Relaxed structures from a DFT study of a Si dangling bond (backed by three Si, a centre of the Pb family) near the interface of Si4O5N2 on Si(001)

They can include metastable forms and reference structures, such as a clean host or a free molecule. Learned potentials proposed many of the starting structures, and made any amorphous part.

A reaction's end (H6N22O54Si154, charge +1, net moment 1 μB), relaxed in r2SCAN:
236
Lattice="11.5491 0 0 0 11.5491 0 -0.5436 -0.5228 28.8671" pbc="T T T"
O 10.915 7.294 0.167
O 3.31 11.327 0.321
O 0.403 11.352 0.296
Si 10.309 11.415 0.498
Si 9.299 3.843 0.568
O 5.153 6.024 0.589
Si 4.952 11.254 0.622
Si 2.2 3.558 0.658
Si 4.576 7.535 0.651
Si 5.201 3.283 0.825
Si 9.471 7.448 1.007
Si 2.276 7.589 1.009
Si 1.852 11.353 1.116
Si 9.567 1.788 1.805
O 5.558 8.071 1.838
Si 5.477 5.237 2.032
Si 1.797 5.528 2.018
Si 9.559 9.581 1.958
Si 5.493 1.456 2.132
Si 1.843 1.826 2.23
Si 9.383 5.515 2.227
Si 5.541 9.664 2.28
Si 1.824 9.424 2.372
Si 7.592 1.721 3.254
Si 11.358 1.861 3.405
Si 7.394 5.607 3.41
Si 11.409 5.561 3.422
Si 7.623 9.656 3.381
Si 3.654 5.563 3.498
Si 11.346 9.457 3.508
Si 3.704 1.725 3.624
Si 3.695 9.569 3.731
Si 7.505 3.65 4.722
Si 7.506 7.614 4.692
Si 7.591 -0.063 4.809
Si 11.363 7.501 4.804
Si 11.37 11.451 4.775
Si 3.706 3.689 4.905
Si 11.386 3.705 4.851
Si 3.706 7.516 4.863
Si 3.648 11.45 5.045
Si 9.413 7.537 6.125
Si 1.674 -0.109 6.245
Si 9.485 -0.102 6.183
Si 1.754 3.687 6.226
Si 5.654 3.673 6.199
Si 9.422 3.704 6.151
Si 1.744 7.538 6.175
Si 5.65 7.561 6.169
Si 5.667 11.43 6.21
Si 5.664 5.629 7.529
Si 9.427 5.633 7.525
Si 1.718 9.479 7.523
Si 5.628 9.486 7.536
Si 9.452 9.483 7.497
Si 1.734 1.787 7.602
Si 5.636 1.772 7.579
Si 9.463 1.799 7.559
Si 1.756 5.633 7.565
Si 3.693 1.763 8.906
Si 7.545 1.768 8.93
Si 11.374 1.789 8.945
Si 3.718 5.638 8.889
Si 7.542 5.633 8.932
Si 11.362 5.638 8.909
Si 3.661 9.502 8.854
Si 7.547 9.494 8.896
Si 11.366 9.489 8.888
Si 3.706 3.691 10.24
Si 3.684 7.598 10.227
Si -0.162 -0.154 10.292
Si 3.679 -0.16 10.264
Si 7.532 -0.152 10.302
Si -0.166 3.706 10.28
Si 7.53 3.69 10.264
Si -0.164 7.592 10.256
Si 7.54 7.585 10.261
Si 1.79 3.689 11.605
Si 5.61 3.701 11.622
Si 9.445 3.659 11.604
Si 1.772 7.549 11.617
Si 9.469 7.603 11.608
Si 5.598 7.666 11.596
Si 1.781 -0.163 11.658
Si 5.58 -0.15 11.652
Si 9.467 -0.149 11.657
Si 9.486 5.622 12.84
Si 5.544 5.71 12.845
Si 1.79 1.781 13.008
Si 5.573 1.768 13.007
Si 9.449 1.764 13.029
Si 1.767 5.6 12.959
Si 1.857 9.453 13.024
Si 9.451 9.499 13.041
Si 5.631 9.534 13.099
Si 7.522 5.794 14.039
Si -0.208 5.449 14.247
Si 3.702 5.697 14.309
Si -0.117 9.35 14.298
Si -0.147 1.786 14.369
Si 3.683 1.846 14.428
Si 7.495 1.764 14.372
Si 3.731 9.469 14.52
Si 7.575 9.613 14.51
Si 7.324 3.887 15.292
Si 0.106 -0.235 15.543
Si -0.121 7.364 15.545
Si 7.528 7.553 15.605
Si 3.615 3.829 15.746
Si 3.742 -0.068 15.804
Si -0.26 3.624 15.843
Si 3.734 7.492 15.884
Si 7.541 0.004 16.029
H 10.422 11.228 16.537
Si 9.06 3.87 16.751
Si 5.618 4.46 16.81
Si 9.481 7.099 16.794
Si 1.689 6.882 16.944
Si 5.773 6.811 16.962
Si 1.805 -0.116 17.053
Si 1.708 4.364 17.066
Si 5.542 -0.03 17.337
N 9.29 5.436 17.419
Si 9.357 0.032 17.708
O 8.286 2.75 17.771
O 5.35 10.119 18.228
O 1.348 7.825 18.25
N 5.628 1.356 18.439
O 6.04 3.967 18.359
N 9.75 7.646 18.44
O 1.974 3.642 18.525
O 6.272 6.975 18.52
O 10.189 1.116 18.59
Si 6.885 2.607 18.618
O 9.336 10.234 18.556
Si 9.688 6.006 18.963
Si 1.824 -0.06 19.392
O 11.126 5.448 19.461
Si 9.333 8.899 19.494
N 3.539 -0.103 19.616
O 3.391 8.667 19.57
Si 4.405 9.935 19.569
Si 1.784 8.368 19.704
Si 4.519 1.324 19.808
Si 7.1 7.016 19.919
N 1.023 1.472 19.951
Si 1.912 3.031 20.029
Si 10.855 1.323 20.097
O 7.41 2.289 20.105
N 8.471 5.9 20.133
N 7.754 8.62 20.079
N 1.154 9.987 20.071
N 3.464 2.519 20.582
O 1.338 7.101 20.699
O 7.532 -0.322 20.814
Si 0.429 5.698 20.828
O 10.344 9.019 20.803
O 5.377 9.702 20.837
O 10.578 -0.015 20.942
O 10.139 2.51 20.929
H 6.094 6.747 20.946
O 1.313 4.289 20.954
Si 6.978 9.729 21.112
Si 7.035 1.171 21.248
Si -0.123 10.184 21.218
N 5.354 1.16 21.349
Si 8.999 5.64 21.75
N 10.735 5.856 22.037
H 2.89 0.519 22.096
Si 3.868 1.611 22.094
O 8.592 4.154 22.243
Si 9.232 2.677 22.297
O 7.985 1.641 22.465
O 8.087 6.712 22.548
O 7.287 9.282 22.645
O 0.537 10.374 22.688
Si 7.218 7.814 23.343
O 5.634 7.416 23.375
O 10.162 2.454 23.582
O 3.942 2.05 23.657
Si 10.954 6.16 23.729
H 1.209 4.682 23.767
O 10.803 7.747 24.069
Si 1.007 10.895 24.185
H 7.067 4.375 24.346
N 0.855 5.458 24.313
O 3.222 8.095 24.339
O 2.516 -0.065 24.377
O 9.633 5.537 24.456
O 0.055 0.566 24.631
Si 4.699 7.511 24.696
Si 3.581 1.04 24.931
N 7.833 7.745 24.935
Si 10.485 1.675 24.96
N 0.874 9.488 25.138
N 7.101 4.953 25.175
Si 8.378 6.081 25.332
Si 10.901 8.757 25.346
O 4.92 0.275 25.421
O 4.591 6.028 25.383
O 9.787 9.92 25.423
Si 2.195 8.505 25.549
O 9.207 0.927 25.611
N 5.375 8.621 25.824
O 11.006 2.794 25.985
Si 1.347 5.55 25.97
Si 7.056 8.832 26.047
N 7.272 10.553 26.026
O 3.027 1.95 26.145
Si 5.726 5.146 26.174
O 1.805 7.079 26.215
Si 8.899 11.016 26.245
O 2.474 4.468 26.396
Si 5.936 -0.077 26.657
O 10.872 7.915 26.72
O 2.957 9.385 26.658
N 5.095 3.672 26.796
Si 3.402 3.289 27.021
N 0.005 5.26 27.015
N 8.867 6.151 26.954
Si 4.452 9.107 27.175
O 6.497 1.302 27.301
Si -0.391 3.621 27.359
O 6.29 6.037 27.421
Si 10.457 6.512 27.431
O 7.452 8.382 27.563
O 9.23 11.004 27.835
Si 6.082 2.755 27.928
N 5.101 10.543 27.881
Si 7.623 6.795 27.957
O 0.727 2.832 28.205
O 4.376 7.893 28.222
O 9.893 3.6 28.328
O 7.434 3.452 28.477
H 1.21 7.313 28.522
N 3.194 2.988 28.735

A reaction's end (H6N22O54Si154, charge +1, net moment 1 μB), relaxed in HSE06:
236
Lattice="11.5491 0 0 0 11.5491 0 -0.5436 -0.5228 28.8671" pbc="T T T"
O 10.914 7.279 0.159
O 0.389 11.351 0.34
O 3.299 11.321 0.36
Si 10.295 11.418 0.516
Si 9.297 3.832 0.565
O 5.15 6.028 0.618
Si 4.942 11.252 0.626
Si 2.195 3.561 0.656
Si 4.577 7.538 0.675
Si 5.179 3.287 0.821
Si 9.472 7.441 0.991
Si 2.276 7.581 1.036
Si 1.841 11.351 1.141
Si 9.562 1.789 1.832
O 5.555 8.076 1.862
Si 1.799 5.52 2.049
Si 9.55 9.57 1.971
Si 5.484 1.462 2.141
Si 5.467 5.233 2.051
Si 9.381 5.513 2.226
Si 1.838 1.834 2.252
Si 5.532 9.663 2.306
Si 1.813 9.413 2.4
Si 7.583 1.718 3.271
Si 11.353 1.861 3.424
Si 7.395 5.595 3.422
Si 11.4 5.552 3.434
Si 7.618 9.65 3.401
Si 3.65 5.552 3.522
Si 11.33 9.456 3.525
Si 3.701 1.721 3.638
Si 3.682 9.563 3.754
Si 7.497 3.646 4.744
Si 7.5 7.605 4.709
Si 7.584 -0.068 4.828
Si 11.356 7.494 4.82
Si 11.362 11.447 4.796
Si 3.701 3.681 4.932
Si 11.376 3.704 4.875
Si 3.7 7.506 4.888
Si 3.643 11.443 5.067
Si 9.405 7.531 6.139
Si 9.475 -0.104 6.202
Si 1.746 3.681 6.244
Si 5.648 3.668 6.224
Si 9.412 3.698 6.171
Si 1.734 7.533 6.192
Si 5.645 7.554 6.189
Si 5.662 11.425 6.229
Si 1.664 -0.113 6.262
Si 9.42 5.628 7.543
Si 1.713 9.473 7.54
Si 9.446 9.477 7.511
Si 1.725 1.781 7.62
Si 5.627 1.765 7.602
Si 9.455 1.794 7.578
Si 1.745 5.627 7.583
Si 5.646 5.625 7.556
Si 5.62 9.48 7.556
Si 3.68 1.752 8.925
Si 7.538 1.758 8.947
Si 3.699 5.635 8.917
Si 7.534 5.633 8.948
Si 11.353 5.635 8.926
Si 3.652 9.496 8.872
Si 7.54 9.49 8.911
Si 11.356 9.487 8.903
Si 11.364 1.779 8.962
Si -0.171 -0.161 10.31
Si 3.662 -0.168 10.285
Si 7.527 -0.16 10.32
Si -0.171 3.699 10.291
Si 3.684 3.68 10.258
Si 7.522 3.685 10.272
Si -0.171 7.588 10.268
Si 3.661 7.597 10.252
Si 7.532 7.583 10.277
Si 9.439 3.647 11.611
Si 1.772 3.663 11.633
Si 5.599 3.687 11.623
Si 9.464 7.612 11.624
Si 5.584 7.665 11.606
Si 1.764 -0.17 11.687
Si 5.568 -0.16 11.661
Si 9.459 -0.154 11.679
Si 1.748 7.565 11.652
Si 9.485 5.618 12.831
Si 5.534 5.697 12.835
Si 5.565 1.763 13.01
Si 9.447 1.763 13.047
Si 1.757 5.593 12.954
Si 1.748 1.759 13.052
Si 1.805 9.464 13.078
Si 5.617 9.525 13.107
Si 9.45 9.498 13.071
Si 7.516 5.779 14.027
Si -0.211 5.444 14.243
Si 3.696 5.676 14.301
Si -0.182 1.715 14.435
Si 7.484 1.726 14.375
Si 3.675 1.815 14.43
Si -0.153 9.424 14.398
Si 3.714 9.461 14.524
Si 7.557 9.63 14.512
Si 7.331 3.865 15.271
Si -0.123 7.366 15.525
Si 7.532 7.546 15.574
Si 3.613 3.811 15.734
Si -0.183 -0.228 15.802
Si 3.731 -0.097 15.81
Si -0.262 3.622 15.823
Si 3.741 7.471 15.862
Si 7.617 -0.009 16.052
Si 9.064 3.863 16.744
Si 5.627 4.448 16.785
Si 9.484 7.076 16.77
Si 5.788 6.799 16.942
Si 1.692 6.878 16.92
Si 1.746 0.192 17.018
H 1.725 1.692 17.001
Si 1.707 4.373 17.057
Si 5.57 -0.033 17.312
N 9.289 5.427 17.41
Si 9.681 -0.034 17.476
O 8.292 2.755 17.753
O 1.39 7.839 18.22
O 5.354 10.121 18.202
O 6.04 3.95 18.324
N 5.64 1.351 18.42
N 9.755 7.636 18.401
O 9.467 10.231 18.439
O 10.239 1.115 18.533
O 1.979 3.71 18.538
O 6.298 6.978 18.492
Si 6.896 2.596 18.594
Si 9.694 6.014 18.948
Si 1.844 -0.046 19.357
Si 9.382 8.942 19.412
O 11.125 5.458 19.459
Si 4.425 9.949 19.55
N 3.558 -0.096 19.605
O 3.418 8.674 19.559
Si 1.814 8.376 19.68
Si 4.535 1.328 19.788
N 1.044 1.492 19.939
Si 7.139 7.072 19.881
Si 10.869 1.319 20.036
Si 1.919 3.045 20.021
N 7.798 8.674 20.011
N 1.191 9.993 20.04
O 7.405 2.31 20.091
N 8.482 5.935 20.125
N 3.477 2.527 20.565
O 1.356 7.108 20.669
O 10.379 9.029 20.738
O 7.554 -0.3 20.823
Si 0.441 5.712 20.813
O 5.411 9.714 20.805
O 10.617 -0.012 20.904
O 10.147 2.486 20.903
H 6.134 6.848 20.923
O 1.319 4.304 20.956
Si 7.012 9.746 21.072
Si 7.043 1.19 21.229
Si -0.094 10.189 21.171
N 5.364 1.171 21.332
Si 9.012 5.653 21.731
N 10.748 5.886 22.028
H 2.901 0.522 22.081
Si 3.877 1.615 22.068
O 8.639 4.159 22.214
Si 9.25 2.671 22.265
O 7.982 1.668 22.45
O 8.083 6.689 22.56
O 7.304 9.262 22.601
O 0.546 10.359 22.661
Si 7.215 7.813 23.317
O 5.629 7.429 23.373
O 3.953 2.04 23.641
O 10.157 2.438 23.572
H 1.262 4.752 23.723
Si 10.952 6.17 23.719
O 10.79 7.749 24.086
Si 1.005 10.884 24.152
H 7.072 4.376 24.347
N 0.847 5.462 24.311
O 2.506 -0.058 24.363
O 3.224 8.085 24.35
O 9.636 5.542 24.451
O 0.04 0.539 24.611
Si 4.704 7.511 24.696
Si 3.58 1.038 24.907
Si 10.483 1.656 24.942
N 7.818 7.75 24.922
N 0.879 9.482 25.125
N 7.109 4.952 25.175
Si 8.377 6.093 25.311
O 4.904 0.26 25.425
O 4.606 6.029 25.384
Si 10.907 8.754 25.356
O 9.783 9.904 25.469
O 9.212 0.913 25.617
Si 2.191 8.493 25.55
N 5.369 8.619 25.835
O 11.012 2.762 25.985
Si 1.339 5.543 25.961
Si 7.051 8.832 26.041
N 7.266 10.553 26.043
O 3.041 1.955 26.129
Si 5.737 5.148 26.172
O 1.804 7.067 26.221
Si 8.896 11.014 26.262
O 2.468 4.466 26.393
Si 5.919 -0.084 26.656
O 10.896 7.909 26.729
O 2.947 9.361 26.672
N 5.094 3.679 26.803
N 8.87 6.165 26.936
Si 3.401 3.29 27.005
N -0.005 5.245 27.005
Si 4.444 9.097 27.183
O 6.464 1.295 27.309
Si -0.407 3.607 27.344
O 6.298 6.026 27.43
Si 10.459 6.507 27.42
O 7.447 8.379 27.556
Si 6.066 2.75 27.929
Si 7.629 6.797 27.938
N 5.084 10.539 27.89
O 9.22 11.017 27.858
O 0.698 2.84 28.23
O 9.866 3.581 28.304
O 4.373 7.902 28.254
O 7.413 3.423 28.512
H 1.21 7.289 28.548
N 3.18 2.991 28.727

A reaction's end (H6N22O54Si154, charge +1, net moment 1 μB), relaxed in HSE06:
236
Lattice="11.5491 0 0 0 11.5491 0 -0.5436 -0.5228 28.8671" pbc="T T T"
O 10.92 7.28 0.165
O 3.303 11.324 0.339
O 0.394 11.356 0.32
Si 10.304 11.418 0.514
Si 9.301 3.83 0.572
O 5.154 6.03 0.611
Si 4.943 11.249 0.626
Si 2.199 3.562 0.662
Si 4.575 7.538 0.676
Si 5.185 3.288 0.83
Si 9.478 7.444 1
Si 2.275 7.584 1.033
Si 1.847 11.354 1.129
Si 9.568 1.787 1.825
O 5.55 8.073 1.866
Si 5.47 5.237 2.047
Si 1.8 5.524 2.038
Si 9.56 9.576 1.963
Si 5.484 1.458 2.135
Si 1.845 1.83 2.239
Si 9.383 5.512 2.227
Si 5.534 9.667 2.293
Si 1.818 9.425 2.384
Si 7.585 1.722 3.261
Si 11.359 1.863 3.416
Si 7.395 5.604 3.418
Si 11.405 5.559 3.431
Si 7.622 9.655 3.385
Si 3.651 5.565 3.515
Si 11.34 9.458 3.518
Si 3.702 1.727 3.634
Si 3.688 9.575 3.74
Si 7.499 3.649 4.731
Si 7.503 7.615 4.696
Si 7.586 -0.064 4.814
Si 11.357 7.501 4.811
Si 11.366 11.452 4.782
Si 3.704 3.689 4.916
Si 11.381 3.706 4.862
Si 3.7 7.523 4.87
Si 3.642 11.453 5.054
Si 9.408 7.539 6.129
Si 9.48 -0.1 6.188
Si 1.75 3.689 6.234
Si 5.649 3.675 6.212
Si 9.415 3.705 6.158
Si 1.738 7.542 6.18
Si 5.644 7.568 6.172
Si 5.662 11.43 6.214
Si 1.667 -0.108 6.251
Si 5.651 5.64 7.53
Si 9.42 5.638 7.529
Si 1.712 9.481 7.529
Si 5.623 9.489 7.545
Si 9.446 9.485 7.501
Si 1.727 1.787 7.606
Si 5.629 1.768 7.585
Si 9.455 1.799 7.563
Si 1.75 5.638 7.568
Si 3.684 1.757 8.911
Si 7.538 1.765 8.934
Si 11.367 1.79 8.947
Si 3.708 5.648 8.896
Si 11.358 5.648 8.909
Si 7.529 5.651 8.926
Si 3.653 9.503 8.861
Si 7.543 9.5 8.902
Si 11.36 9.492 8.892
Si 3.702 3.693 10.232
Si 7.503 3.703 10.239
Si 3.668 7.605 10.241
Si -0.171 -0.152 10.294
Si 3.668 -0.163 10.276
Si 7.528 -0.15 10.314
Si -0.17 3.713 10.271
Si -0.17 7.598 10.263
Si 7.532 7.594 10.269
Si 1.788 3.697 11.594
Si 5.601 3.701 11.619
Si 9.421 3.698 11.559
Si 1.755 7.567 11.638
Si 9.464 7.623 11.614
Si 5.587 7.672 11.6
Si 1.762 -0.177 11.668
Si 5.572 -0.153 11.658
Si 9.468 -0.145 11.67
Si 9.474 5.633 12.83
Si 5.54 5.709 12.836
Si 1.813 1.779 12.995
Si 5.576 1.77 13.003
Si 9.394 1.815 12.979
Si 1.769 5.601 12.955
Si 1.824 9.463 13.072
Si 5.62 9.532 13.107
Si 9.435 9.505 13.067
Si 7.514 5.792 14.034
Si -0.168 2.013 14.237
Si -0.212 5.425 14.223
Si 3.704 5.696 14.303
Si 7.487 1.748 14.381
Si 3.691 1.844 14.433
Si -0.149 9.319 14.354
Si 3.721 9.468 14.53
Si 7.555 9.629 14.519
H 11.046 0.599 14.971
Si 7.327 3.88 15.279
Si -0.126 7.311 15.546
Si 7.53 7.551 15.592
Si 3.628 3.831 15.736
Si 3.754 -0.069 15.806
Si -0.266 3.654 15.88
Si 3.745 7.481 15.88
Si 7.623 -0.003 16.048
Si -0.153 10.975 16.018
Si 9.043 3.868 16.76
Si 5.632 4.455 16.804
Si 9.472 7.078 16.792
Si 1.703 6.876 16.937
Si 1.798 -0.038 17.049
Si 5.789 6.804 16.962
Si 1.736 4.37 17.068
Si 5.581 -0.028 17.33
N 9.285 5.426 17.429
Si 9.629 -0.077 17.544
O 8.292 2.749 17.768
O 1.373 7.832 18.232
O 5.358 10.124 18.212
O 6.044 3.95 18.342
N 5.64 1.353 18.433
N 9.747 7.638 18.424
O 10.239 1.088 18.543
O 1.984 3.638 18.518
O 6.293 6.972 18.513
O 9.357 10.227 18.526
Si 6.897 2.595 18.613
Si 9.692 6.01 18.967
Si 1.846 -0.048 19.392
O 11.129 5.458 19.462
Si 9.349 8.912 19.468
N 3.559 -0.1 19.61
O 3.409 8.673 19.553
Si 4.422 9.942 19.556
Si 1.806 8.372 19.689
Si 4.536 1.325 19.803
N 1.038 1.476 19.947
Si 7.12 7.031 19.915
Si 1.921 3.029 20.027
Si 10.862 1.305 20.054
O 7.411 2.291 20.103
N 8.481 5.911 20.139
N 7.775 8.631 20.069
N 1.18 9.99 20.056
N 3.474 2.517 20.576
O 1.356 7.104 20.678
O 7.539 -0.321 20.838
Si 0.441 5.707 20.822
O 10.372 9.015 20.77
O 5.394 9.701 20.819
O 10.605 -0.024 20.917
O 10.145 2.479 20.907
O 1.323 4.297 20.939
H 6.107 6.77 20.939
Si 6.991 9.729 21.107
Si 7.044 1.174 21.245
Si -0.102 10.18 21.197
N 5.364 1.167 21.343
Si 9.014 5.642 21.751
N 10.75 5.874 22.035
H 2.905 0.511 22.088
Si 3.877 1.607 22.085
O 8.636 4.147 22.226
Si 9.253 2.662 22.279
O 7.989 1.652 22.459
O 8.082 6.694 22.554
O 7.284 9.263 22.636
O 0.549 10.364 22.675
Si 7.212 7.802 23.338
O 5.629 7.409 23.379
O 3.952 2.039 23.65
O 10.169 2.43 23.574
Si 10.957 6.164 23.73
H 1.222 4.698 23.755
O 10.801 7.744 24.087
Si 1.012 10.884 24.172
N 0.852 5.454 24.314
O 3.228 8.079 24.349
O 2.513 -0.06 24.368
H 7.077 4.362 24.359
O 9.631 5.54 24.445
O 0.049 0.542 24.624
Si 4.705 7.501 24.705
Si 3.585 1.036 24.923
N 7.823 7.74 24.932
Si 10.487 1.655 24.955
N 0.883 9.478 25.131
N 7.11 4.948 25.18
Si 8.38 6.084 25.325
O 4.913 0.26 25.424
O 4.607 6.021 25.392
Si 10.91 8.751 25.361
O 9.788 9.902 25.462
O 9.212 0.908 25.613
Si 2.197 8.489 25.553
N 5.374 8.613 25.836
O 11.009 2.767 25.989
Si 1.344 5.538 25.968
Si 7.053 8.827 26.049
N 7.27 10.548 26.04
O 3.043 1.952 26.137
Si 5.739 5.141 26.182
O 1.804 7.064 26.216
Si 8.899 11.008 26.263
O 2.473 4.46 26.391
Si 5.925 -0.087 26.661
O 10.896 7.905 26.731
O 2.955 9.359 26.668
N 5.099 3.673 26.806
N 8.877 6.158 26.944
Si 3.405 3.289 27.018
N 0.001 5.243 27.01
Si 4.45 9.095 27.187
O 6.471 1.293 27.309
Si -0.4 3.605 27.356
O 6.305 6.025 27.43
Si 10.465 6.503 27.43
O 7.454 8.375 27.56
Si 6.072 2.746 27.938
Si 7.635 6.793 27.949
N 5.091 10.536 27.888
O 9.222 11.013 27.854
O 0.711 2.836 28.225
O 9.875 3.582 28.313
O 4.378 7.897 28.251
O 7.422 3.422 28.506
H 1.217 7.29 28.542
N 3.186 2.994 28.733
